Relaxed structures: Ga3Ni on amorphous HfO2

The learned potential PET-MAD made the oxide and the electrode by melting and quenching. DFT then relaxed the atoms toward forces of 0.1 eV/Å.

A periodic stack of oxide and electrode (Ga53Hf42Ni18O84), relaxed in r2SCAN:
197
Lattice="10.5 0 0 0 10.5 0 0 0 27.1156" pbc="T T T"
Hf 6.274 3.869 0.125
Hf 1.244 1.398 0.265
Hf 2.455 4.53 0.446
O 8.025 5.253 0.623
Hf 0.036 8.536 0.647
Hf 7.998 1.102 0.784
O 6.047 1.984 1.016
O 9.918 1.843 1.054
O 0.286 4.816 1.099
O 1.428 10.058 1.098
O 9.17 9.834 1.326
O 1.615 7.655 1.656
O 1.934 2.606 1.785
O 6.954 7.312 1.804
O 4.162 9.537 1.829
O 5.762 4.624 1.988
O 6.885 10.179 1.972
O 7.962 3.098 2.203
O 2.624 5.362 2.18
O 9.716 7.398 2.17
Hf 9.979 3.191 2.62
Hf 7.527 5.467 2.68
Hf 8.189 8.681 2.795
Hf 2.408 9.151 2.793
Hf 0.897 6.102 2.909
O 4.265 1.422 2.986
Hf 5.819 2.881 3.046
Hf 5.452 10.312 3.344
O 9.441 5.046 3.39
O 1.627 0.351 3.654
Hf 2.552 2.324 3.709
O 1.146 3.879 3.89
O 9.544 1.965 4.113
O 6.59 1.398 4.229
O 7.885 6.865 4.191
O 1.607 7.812 4.183
O 4.016 9.145 4.305
O 9.319 9.54 4.284
O 4.219 3.45 4.354
O 6.987 4.147 4.363
O 6.693 9.087 4.455
Hf 0.141 0.521 5.074
O 0.498 5.902 5.223
Hf 8.998 5.789 5.451
O 5.253 6.162 5.541
O 1.513 2.037 5.552
Hf 7.779 2.477 5.567
Hf 4.88 8.032 5.738
O 9.277 3.843 6.028
Hf 8.148 9.225 5.974
Hf 1.022 3.957 6.08
Hf 4.791 4.326 6.065
Hf 1.15 7.754 6.158
O 8.643 0.653 6.285
O 9.375 7.634 6.329
O 2.832 4.529 6.447
O 0.715 9.622 6.369
O 6.244 3.041 6.655
O 3.143 7.852 6.767
O 6.33 8.776 6.905
Ga 10.247 5.641 8.435
Ga 0.77 2.717 8.826
Ga 3.604 7.63 8.785
Ga 6.346 8.271 8.804
Ga 9.85 0.551 9.153
Ga 4.741 4.177 9.243
Ga 3.338 1.964 9.284
Ga 8.81 8.426 9.372
Ga 7.731 5.668 9.47
Ni 5.426 6.345 9.73
Ga 4.597 10.109 9.697
Ga 1.168 7.601 9.789
Ga 8.46 2.828 9.882
Ga 6.082 1.803 10.012
Ga 2.1 10.146 10.367
Ga 0.381 4.435 10.681
Ni 9.742 6.559 10.7
Ni 10.385 9.445 10.857
Ni 1.878 2.538 11.207
Ga 8.094 0.286 11.323
Ga 3.537 6.856 11.259
Ni 4.47 2.898 11.454
Ga 6.104 8.575 11.557
Ga 5.578 4.941 11.736
Ga 0.091 1.217 11.816
Ni 5.625 0.354 11.923
Ni 7.247 6.527 11.857
Ga 2.743 4.567 12.02
Ga 8.434 4.508 12.164
Ni 3.538 9.077 12.225
Ga 8.902 8.134 12.256
Ga 3.348 0.976 12.43
Ga 0.563 6.492 12.72
Ni 8.753 2.317 13.018
Ga 6.306 2.65 12.983
Ga 1.267 9.348 13.065
Ga 0.502 3.482 13.227
Ni 5.069 7.105 13.167
Ni 9.536 10.175 13.309
Ga 7.298 0.266 13.825
Ni 3.067 2.904 13.821
Ni 7.276 8.216 14.039
Ga 5.041 9.359 14.012
Ga 2.837 7.46 14.103
Ga 4.203 5.064 14.244
Ni 1.809 5.196 14.327
Ga 6.865 5.848 14.261
Ni 4.918 1.205 14.39
Ga 10.175 1.458 14.776
Ga 9.639 8.097 14.774
Ga 2.519 0.736 14.981
Ga 8.202 3.681 15.098
Ni 5.794 3.659 15.264
Ga 10.218 5.639 15.318
Ni 0.596 9.867 15.385
Ga 1.5 3.33 15.891
Ni 6.386 9.855 15.929
Ga 6.636 1.688 16.211
Ga 3.928 2.67 16.472
Ga 4.84 8.009 16.495
Ga 2.553 6.032 16.62
Ga 7.58 7.84 16.56
Ga 2.4 8.991 16.657
Ga 8.688 10.348 16.653
Ga 4.965 5.211 16.927
Ga 4.393 0.184 16.997
Ga 9.622 2.198 17.183
Ga 10.395 8.613 17.366
Ga 9.368 4.611 17.562
Ga 7.171 5.695 17.91
Ga 0.556 6.396 18.236
O 7.111 5.892 19.807
O 0.648 6.234 20.179
O 2.821 2.085 20.724
O 6.685 2.178 20.761
O 9.036 4.126 20.823
O 5.097 7.565 20.935
Hf 7.054 7.455 21.01
O 8.96 8.222 21.131
Hf 7.035 4.122 21.174
O 2.195 8.726 21.179
O 0.092 10.24 21.166
Hf 2.035 0.37 21.321
O 4.998 4.269 21.37
Hf 0.371 7.898 21.39
O 6.993 9.722 21.351
Hf 0.196 4.737 21.541
O 4.088 10.281 21.465
Hf 5.79 0.853 21.829
Hf 3.414 3.429 22.048
O 2.283 5.176 22.242
Hf 3.939 8.385 22.167
O 0.885 2.989 22.328
Hf 8.837 10.071 22.317
O 7.105 6.097 22.418
O 10.315 6.308 22.737
O 4.596 2.054 23.112
O 7.364 3.647 23.15
O 1.999 0.535 23.298
O 0.281 8.726 23.336
O 7.053 0.635 23.423
O 9.509 1.15 23.481
O 8.355 8.831 23.847
O 4.982 8.964 23.804
O 2.727 7.623 23.859
O 4.51 5.794 23.994
Hf 0.719 2.175 24.141
O 2.713 3.462 24.244
Hf 6.521 5.32 24.182
Hf 2.281 5.575 24.228
Hf 7.966 2.203 24.543
O 9.663 3.33 24.644
Hf 9.716 7.33 24.608
Hf 1.691 9.454 24.669
Hf 6.696 9.552 24.843
O 6.537 7.378 24.854
Hf 4.28 2.356 25.173
O 6.059 3.349 25.182
O 0.454 5.681 25.223
O 8.348 5.673 25.216
Hf 4.443 7.351 25.367
O 5.328 0.617 25.496
O 0.733 0.551 25.562
O 0.65 8.234 25.816
O 7.86 0.457 26.001
O 3.245 9.011 25.993
O 2.969 5.999 26.177
O 1.07 3.222 26.318
Hf 9.697 4.446 26.386
O 5.723 5.714 26.376
O 3.133 1.232 26.537
O 8.891 7.907 26.476
O 8.113 2.963 26.555
O 5.769 8.714 26.639
O 4.146 3.585 26.926
Hf 7.198 6.997 26.921
Hf 4.371 10.222 27.056

A periodic stack of oxide and electrode (Ga53Hf42Ni18O84), relaxed in r2SCAN:
197
Lattice="10.5 0 0 0 10.5 0 0 0 26.432" pbc="T T T"
O 6.868 4.943 0.001
O 10.119 0.268 0.184
Hf 3.323 1.997 0.234
O 9.079 3.396 0.341
O 1.95 5.993 0.337
Hf 6.344 7.137 0.544
O 4.862 8.641 0.457
Hf 7.115 2.905 0.649
Hf 5.798 10.411 0.716
O 1.96 8.615 0.906
O 4.5 6.301 0.994
O 9.974 5.627 1.178
O 7.364 9.018 1.16
O 5.186 1.932 1.343
Hf 0.418 3.761 1.411
O 10.054 8.386 1.512
O 2.709 0.622 1.749
O 2.516 3.242 1.848
Hf 0.64 10.176 1.783
Hf 0.94 6.932 1.917
Hf 4.17 4.609 2.078
O 0.31 1.91 2.33
O 6.133 4.09 2.277
O 7.323 6.646 2.341
O 7.607 2.03 2.473
O 5.451 10.362 2.727
O 1.142 5.091 2.947
Hf 8.461 8.392 2.866
O 9.388 10.295 2.938
O 2.32 7.727 3.289
Hf 3.672 9.479 3.419
Hf 2.347 1.897 3.466
Hf 5.835 1.857 3.519
O 4.062 3.081 3.744
O 9.203 3.88 3.719
Hf 7.474 4.963 3.672
Hf 9.199 1.659 3.787
O 4.133 5.593 3.781
O 1.522 10.36 3.803
O 9.813 7.211 3.881
O 4.861 8.067 4.133
O 3.929 0.783 4.419
O 1.026 2.653 4.73
O 7.725 8.831 4.694
O 7.327 1.172 4.801
O 6.293 3.797 4.807
Hf 0.566 4.561 4.824
Hf 3.06 6.998 5.046
O 7.437 6.313 5.13
O 9.767 0.742 5.481
Hf 4.436 4.28 5.492
O 2.401 5.056 5.511
O 3.124 9.147 5.492
Hf 6.09 7.784 5.741
Hf 1.006 9.798 5.777
Hf 9.269 7.206 5.903
O 1.198 7.608 6.027
O 9.9 5.367 6.161
O 4.713 6.342 6.206
Hf 8.039 10.283 6.176
O 5.783 9.81 6.314
O 4.299 2.426 6.392
Hf 4.077 0.4 6.489
O 9.758 9.107 6.548
O 2.066 0.428 6.98
O 7.598 8.03 7.143
Ga 1.44 7.083 8.01
Ga 3.957 3.093 8.417
Ga 7.559 1.185 8.688
Ga 2.209 4.833 8.696
Ga 6.349 3.577 8.881
Ga 2.57 1.083 8.995
Ga 7.635 8.09 9.136
Ga 9.853 6.636 9.258
Ga 4.824 10.166 9.544
Ga 0.046 2.304 9.556
Ga 8.615 3.963 9.666
Ga 2.191 8.831 9.735
Ga 4.039 6.753 9.762
Ga 6.593 6.015 10.144
Ga 9.375 10.276 10.204
Ni 0.377 4.533 10.405
Ni 7.06 9.991 10.437
Ni 1.029 0.455 10.573
Ga 4.794 2.763 11.027
Ga 2.65 4.773 11.239
Ni 8.855 5.865 11.238
Ga 7.337 1.748 11.304
Ga 0.803 6.733 11.519
Ni 6.985 4.084 11.627
Ni 5.255 0.489 11.811
Ga 2.948 0.527 11.928
Ga 5.333 8.566 11.863
Ga 1.162 2.619 12.04
Ni 1.522 8.987 11.974
Ni 3.297 7.063 12.275
Ga 9.507 3.91 12.433
Ga 4.94 5.104 12.376
Ga 8.134 8.896 12.465
Ni 6.834 6.76 12.646
Ga 10.418 0.184 12.838
Ni 5.671 2.599 13.393
Ga 3.252 3.003 13.562
Ga 9.009 6.34 13.566
Ga 6.476 0.16 13.829
Ga 0.294 8.233 13.776
Ga 3.081 9.044 13.778
Ga 8.056 2.247 13.897
Ni 4.119 0.748 14.096
Ga 6.822 4.625 14.146
Ga 2.292 5.724 14.112
Ni 10.412 2.182 14.206
Ga 4.792 6.977 14.214
Ni 9.084 4.296 14.835
Ga 7.035 7.966 14.811
Ga 1.915 1.091 14.939
Ni 4.416 4.668 14.934
Ni 0.19 6.377 15.281
Ga 0.802 4.03 15.588
Ga 5.053 2.619 15.935
Ga 9.609 0.749 15.989
Ni 7.67 9.914 15.971
Ni 3.126 9.722 16.07
Ga 5.337 10.456 16.159
Ga 1.794 7.756 16.408
Ga 9.581 8.375 16.376
Ga 6.096 5.773 16.511
Ga 7.298 1.798 16.712
Ga 8.749 5.791 16.742
Ga 3.453 5.806 16.985
Ga 4.681 8.078 16.992
Ni 0.925 2.049 17.071
Ga 2.811 3.522 17.123
Ga 1.052 10.106 17.226
Ga 9.329 3.217 17.317
Ga 3.269 1.087 17.516
Ga 7.163 8.461 17.801
O 0.211 6.652 19.431
O 3.216 1.019 19.453
O 7.83 4.423 19.522
O 7.852 8.088 19.697
Hf 8.742 6.222 19.751
Hf 1.633 2.288 19.931
O 5.915 10.233 20.246
O 2.089 4.184 20.321
O 10.438 1.922 20.736
O 5.082 2.976 20.903
Hf 1.296 6.015 20.933
Hf 4.511 0.879 20.986
Hf 6.822 4.069 21.15
Hf 7.306 9.268 21.294
O 9.857 5.555 21.429
O 7.26 6.021 21.365
O 9.347 9.922 21.438
O 3.376 6.124 21.512
O 2.738 2.065 21.772
O 3.388 9.725 21.923
Hf 3.519 4.005 21.988
O 8.287 3.176 22.133
Hf 9.282 1.316 22.231
O 1.372 7.72 22.196
O 7.299 0.637 22.33
O 5.632 8.104 22.317
Hf 3.576 7.811 22.65
O 1.45 4.747 22.83
O 5.515 4.808 22.806
O 8.36 8.073 22.803
Hf 10.366 8.861 22.898
O 4.875 1.023 23.07
Hf 9.787 4.452 23.053
Hf 6.913 6.775 23.222
O 0.861 0.155 23.324
O 10.322 2.61 23.571
Hf 3.13 0.252 23.724
O 3.512 3.663 23.991
O 8.134 5.24 23.969
O 8.908 0.536 24.292
Hf 6.573 0.891 24.263
O 3.112 6.43 24.417
O 3.305 8.901 24.439
Hf 5.328 4.519 24.83
O 0.002 5.222 24.838
O 10.162 8.599 24.804
Hf 2.004 4.824 24.876
O 5.71 6.586 24.925
Hf 0.249 1.329 25.016
O 6.456 2.861 24.982
O 6.77 9.521 24.97
O 2.165 0.902 25.385
O 4.641 0.739 25.576
Hf 8.642 9.4 25.814
O 8.142 7.301 25.917
Hf 8.833 5.438 25.958
O 1.266 3.105 26.06
Hf 3.255 7.607 26.17
O 7.36 0.966 26.397
O 4.031 3.943 26.358

A periodic stack of oxide and electrode (Ga53Hf42Ni18O84), relaxed in r2SCAN:
197
Lattice="10.5 0 0 0 10.5 0 0 0 26.2233" pbc="T T T"
O 5.514 3.855 0.002
O 2.717 8.219 0.331
Hf 4.824 5.817 0.491
Hf 1.041 1.153 0.57
O 9.222 1.018 0.661
Hf 7.859 3.993 0.699
O 7.279 9.481 0.709
O 9.192 7.67 0.801
O 6.926 5.764 0.939
Hf 3.798 2.965 1.073
O 0.446 9.638 1.073
O 5.217 1.14 1.204
Hf 0.915 7.658 1.393
O 5.181 7.618 1.466
Hf 3.985 9.461 1.546
O 1.749 3.315 1.555
Hf 7.235 7.705 1.611
O 2.554 0.324 1.801
O 7.168 2.655 2.121
O 9.508 3.71 2.058
O 4.332 4.78 2.156
O 0.445 1.358 2.603
Hf 8.971 1.705 2.554
O 0.83 6.095 2.817
O 2.529 8.371 2.911
O 4.135 2.466 3.088
O 7.695 0.316 3.202
Hf 5.898 1.399 3.174
O 10.45 8.451 3.257
Hf 0.771 3.93 3.403
O 4.821 10.039 3.37
O 7.203 8.254 3.47
Hf 1.109 10.154 3.461
O 7.93 5.824 3.815
Hf 4.385 4.214 4.124
O 2.509 4.898 4.235
Hf 2.738 6.917 4.319
O 9.191 2.506 4.446
Hf 9.964 6.852 4.424
O 4.818 6.216 4.487
O 6.243 3.268 4.585
O 1.454 2.628 4.727
O 9.949 0.048 4.762
O 10.076 4.848 4.879
Hf 7.904 9.69 4.948
O 2.456 0.086 4.957
Hf 8.125 4.155 5.027
Hf 6.666 6.921 5.043
O 6.22 0.72 5.191
Hf 4.486 9.797 5.375
O 1.147 7.098 5.542
O 8.648 7.857 5.523
O 3.454 8.105 5.826
O 6.163 8.72 5.797
O 4.049 3.163 5.922
Hf 2.494 1.789 6.127
Hf 9.522 1.487 6.194
O 7.208 5.445 6.326
Hf 5.8 2.25 6.529
O 7.887 2.731 6.614
O 4.278 0.752 6.739
O 8.399 10.475 6.817
O 0.734 1.727 7.163
Ga 2.185 7.558 7.317
Ga 6.915 5.62 8.298
Ga 8.568 9.77 8.718
Ga 5.312 3.641 9.046
Ga 1.255 1.589 9.09
Ga 4.407 6.114 9.127
Ga 6.692 8.148 9.08
Ga 3.745 1.614 9.251
Ni 2.388 7.348 9.575
Ga 2.007 9.705 9.737
Ga 5.858 0.372 9.89
Ga 8.888 6.197 9.979
Ga 10.464 8.132 10.021
Ni 10.302 0.068 10.217
Ga 7.734 3.825 10.209
Ga 4.415 8.67 10.288
Ga 8.15 1.268 10.375
Ga 1.233 5.47 10.575
Ga 10.335 2.776 10.703
Ga 3.165 3.472 11.103
Ni 5.577 4.746 11.162
Ga 6.4 7.032 11.407
Ga 3.734 6.191 11.748
Ni 9.764 4.793 11.816
Ni 6.743 0.686 12.248
Ga 5.416 2.667 12.234
Ga 8.34 9.458 12.222
Ga 1.492 0.603 12.306
Ga 2.452 8.486 12.348
Ni 0.199 9.134 12.336
Ni 9.583 1.02 12.442
Ga 4.325 0.121 12.507
Ga 9.393 7.067 12.645
Ga 7.459 4.794 12.696
Ni 4.731 8.247 12.882
Ni 3.06 2.084 13.272
Ga 0.404 2.857 13.302
Ni 7.196 7.727 13.439
Ni 5.403 5.826 13.63
Ga 7.947 2.11 13.829
Ga 3.215 4.356 13.798
Ga 0.661 5.423 13.803
Ni 2.838 6.678 13.935
Ga 6.279 9.759 14.224
Ni 5.575 1.477 14.318
Ni 9.066 4.178 14.438
Ga 0.825 7.956 14.395
Ga 10.186 10.3 14.39
Ga 5.741 3.73 14.888
Ga 7.484 5.9 15.085
Ga 8.471 8.366 15.312
Ga 3.682 8.549 15.283
Ga 3.66 0.574 15.473
Ni 10.018 1.943 15.487
Ga 1.933 2.443 15.473
Ni 5.899 7.711 15.486
Ga 4.304 5.965 15.847
Ni 9.887 6.394 15.763
Ga 0.144 4.168 16.398
Ni 0.025 8.859 16.548
Ga 6.12 1.151 16.676
Ga 8.091 2.785 16.697
Ga 8.906 0.188 16.837
Ga 1.648 7.118 16.835
Ga 1.227 0.371 16.903
Ga 2.676 4.475 16.98
Ga 6.59 9.216 17.234
Ga 8.472 5.147 17.416
Ga 4.261 2.572 17.565
Ga 6.273 6.602 17.601
Ga 8.921 7.71 17.892
O 1.48 0.52 18.91
O 4.116 2.012 19.476
Hf 1.644 5.241 19.585
O 3.543 5.531 19.553
Hf 0.842 9.146 19.66
O 0.56 6.978 19.771
O 9.554 9.945 19.79
O 1.423 3.272 20.224
Hf 5.325 5.894 20.198
Hf 2.445 1.488 20.418
O 6.175 3.967 20.383
O 5.075 7.907 20.374
O 7.93 1.876 20.645
Hf 5.84 1.946 20.743
O 2.549 9.786 20.812
O 9.726 4.765 20.881
O 6.248 10.418 20.87
O 7.432 6.089 21.192
Hf 9.429 6.929 21.22
Hf 8.364 10.406 21.234
Hf 4.55 9.439 21.386
Hf 7.876 4.028 21.642
O 0.232 8.572 21.636
O 1.949 5.339 21.668
O 4.13 1.165 21.853
O 7.981 8.404 21.942
Hf 0.636 3.806 22.171
O 4.806 6.002 22.203
O 1.675 2.002 22.436
O 6.555 2.545 22.545
O 9.709 0.371 22.694
Hf 6.597 7.08 22.938
O 9.352 3.136 22.951
O 9.718 6.213 23.019
O 5.128 8.645 23.128
Hf 3.103 5.625 23.311
Hf 0.726 9.501 23.333
O 7.029 4.944 23.414
O 3.985 3.652 23.589
O 2.27 7.485 23.588
Hf 3.251 1.666 23.751
O 2.679 10.125 23.824
O 1.423 4.471 23.985
Hf 5.914 3.453 24.177
Hf 9.292 1.709 24.395
O 5.169 1.453 24.465
O 10.158 8.448 24.62
O 7.992 0.096 24.699
O 7.519 7.332 24.685
Hf 3.646 8.444 24.679
O 4.545 6.567 24.807
Hf 9.345 6.576 24.91
O 0.274 0.298 24.988
O 7.549 2.586 25.361
O 0.176 2.652 25.582
Hf 6.306 0.501 25.786
O 2.765 1.906 25.773
O 9.271 4.768 25.759
O 4.808 9.649 25.868
Hf 1.087 4.398 25.984
O 0.717 6.364 26.096
Hf 9.212 9.582 26.091
O 3.099 4.753 26.155

A periodic stack of oxide and electrode (Ga53Hf42Ni18O84), relaxed in r2SCAN:
197
Lattice="10.5 0 0 0 10.5 0 0 0 26.8165" pbc="T T T"
Hf 3.346 9.269 0.029
Hf 5.808 1.923 0.256
Hf 8.473 9.564 0.268
Hf 5.672 6.792 0.378
O 9.963 8.206 0.543
O 2.154 0.472 0.581
O 4.644 0.22 0.944
O 1.581 5.537 0.926
O 1.938 8.203 1.09
O 6.977 8.528 1.15
O 7.254 0.738 1.253
O 7.183 5.728 1.29
O 9.666 4.985 1.37
O 4.485 8.244 1.512
O 0.014 2.405 1.583
O 2.655 3.295 1.616
O 4.235 5.662 1.578
O 9.7 10.303 1.853
O 4.988 2.546 2.004
Hf 0.833 4.17 2.323
Hf 3.112 1.144 2.367
Hf 5.945 9.81 2.402
Hf 0.366 8.667 2.498
Hf 8.721 1.538 2.587
O 7.845 3.321 2.78
Hf 4.213 4.093 3.018
Hf 8.325 5.296 3.044
O 1.766 10.222 3.041
Hf 3.761 7.216 3.104
O 9.444 7.229 3.142
O 1.725 7.265 3.499
O 4.433 0.191 3.573
O 7.453 0.131 3.666
O 2.393 4.758 3.799
O 10.035 4.334 3.924
O 5.022 5.765 3.939
O 5.41 8.431 3.852
O 2.314 2.077 4
O 9.633 1.462 4.456
O 10.282 9.332 4.505
O 4.657 3.253 4.832
O 7.739 6.133 4.809
Hf 1.145 0.342 4.882
Hf 9.086 7.684 5.115
O 3.52 7.537 5.205
Hf 1.776 6.267 5.343
Hf 4.548 9.546 5.41
Hf 7.936 0.461 5.586
Hf 9.927 3.171 5.754
Hf 2.656 3.279 5.761
O 2.717 10.129 5.8
O 7.765 2.534 5.88
Hf 5.149 6.211 5.927
O 5.914 0.553 6.02
O 0.995 4.458 6.058
O 0.11 7.007 6.066
O 1.016 1.999 6.156
O 7.981 9.017 6.218
O 3.377 5.282 6.292
Hf 5.804 2.752 6.431
O 5.535 8.087 6.7
O 5.966 4.707 7.04
O 3.84 2.522 7.19
Ga 6.822 8.864 7.896
Ga 9.558 0.591 8.148
Ga 9.493 3.499 8.593
Ga 6.87 1.788 9.04
Ga 3.601 2.196 9.124
Ga 3.104 8.421 9.139
Ga 6.111 4.53 9.176
Ga 4.695 0.003 9.474
Ga 1.143 10.125 9.463
Ga 0.988 2.216 9.774
Ga 8.909 5.888 9.809
Ga 0.524 7.436 9.817
Ni 7.06 10.075 9.878
Ga 4.696 6.593 10.042
Ga 0.91 4.85 10.159
Ni 8.906 1.52 10.324
Ga 6.997 7.621 10.289
Ga 3.507 4.306 10.57
Ga 9.289 9.631 10.65
Ga 7.93 3.659 10.852
Ni 2.918 10.006 11.187
Ga 2.725 7.617 11.621
Ni 0.744 0.812 11.721
Ga 5.345 9.491 11.729
Ni 8.865 7.525 11.778
Ni 0.698 8.875 11.897
Ga 7.408 0.859 12.105
Ga 10.004 2.761 12.124
Ni 9.813 5.094 12.124
Ga 3.969 1.3 12.346
Ga 5.923 3.316 12.519
Ga 7.633 5.589 12.82
Ni 6.2 7.451 12.791
Ni 3.671 3.578 12.991
Ga 1.715 4.986 12.967
Ga 4.33 5.88 13.021
Ga 0.043 7.071 13.319
Ga 1.726 2.248 13.437
Ga 2.265 9.922 13.551
Ga 10.082 10.301 13.584
Ga 8.008 8.756 13.717
Ni 2.306 7.304 13.909
Ga 5.618 0.356 14.209
Ga 4.42 8.37 14.151
Ni 7.967 0.639 14.44
Ni 9.983 2.099 14.45
Ga 9.727 4.479 14.397
Ni 5.99 4.738 14.445
Ni 3.464 1.378 14.898
Ga 7.558 2.935 14.869
Ga 6.712 6.867 15.257
Ni 1.117 0.54 15.452
Ga 3.951 3.643 15.486
Ga 1.027 8.266 15.777
Ga 2.169 5.72 15.871
Ni 9.563 9.565 15.925
Ni 8.082 5.048 16.114
Ga 1.304 2.869 16.197
Ga 9.021 7.335 16.324
Ga 7.324 9.993 16.519
Ni 3.212 7.738 16.552
Ga 3.075 10.208 16.603
Ga 9.329 1.306 16.684
Ga 5.32 1.433 16.655
Ga 5.284 8.697 16.717
Ga 10.444 5.164 16.831
Ga 4.777 5.893 16.752
Ga 6.155 3.892 17.12
Ga 0.64 10.162 17.715
Ga 8.816 3.5 17.827
Ga 2.643 7.298 18.873
O 8.992 3.625 19.786
O 0.48 8.028 19.936
O 3.085 9.185 20.05
O 1.154 1.608 20.383
Hf 1.197 9.842 20.527
O 3.271 3.992 20.59
O 4.512 1.299 20.677
Hf 9.68 1.981 20.715
O 8.413 6.348 20.671
O 6.461 9.143 20.728
O 4.84 6.886 20.896
O 7.685 1.432 21.043
O 9.726 10.416 20.966
O 6.436 3.977 21.083
Hf 4.512 9.801 21.277
Hf 2.773 2.285 21.404
Hf 3.297 5.699 21.434
Hf 6.65 7.243 21.38
Hf 8.249 4.558 21.548
Hf 10.399 7.124 21.56
Hf 5.958 2.221 21.835
Hf 7.979 10.08 21.993
O 2.555 0.288 22.146
O 1.367 5.762 22.137
O 9.689 3.201 22.287
O 1.039 8.611 22.408
O 8.9 8.211 22.469
O 5.988 0.261 22.717
O 6.982 5.802 22.938
O 4.239 2.423 23.022
O 9.517 5.701 23.049
O 1.797 3.016 23.135
O 4.219 5.278 23.142
O 4.066 8.895 23.055
O 6.589 8.237 23.206
O 8.61 0.626 23.51
O 6.833 3.125 23.63
Hf 2.231 9.493 23.738
Hf 0.494 4.437 23.796
Hf 8.206 7.141 24.155
Hf 5.684 4.777 24.253
Hf 5.719 9.586 24.463
Hf 3.027 1.929 24.556
O 1.364 0.628 24.757
Hf 8.144 1.976 24.806
O 3.819 0.027 25.018
O 9.546 3.57 25.167
O 1.662 5.438 25.184
O 7.85 8.793 25.306
O 2.027 8.316 25.391
O 6.5 0.784 25.459
O 6.992 5.994 25.491
O 9.583 6.356 25.583
O 4.33 2.88 25.873
O 1.745 2.966 25.863
O 4.595 5.489 25.912
O 4.977 8.309 25.881
O 9.275 0.832 26.169
O 7.234 3.236 26.438
Hf 0.88 7.011 26.478
Hf 0.624 1.453 26.604
Hf 2.962 4.5 26.631
Hf 8.475 4.893 26.598
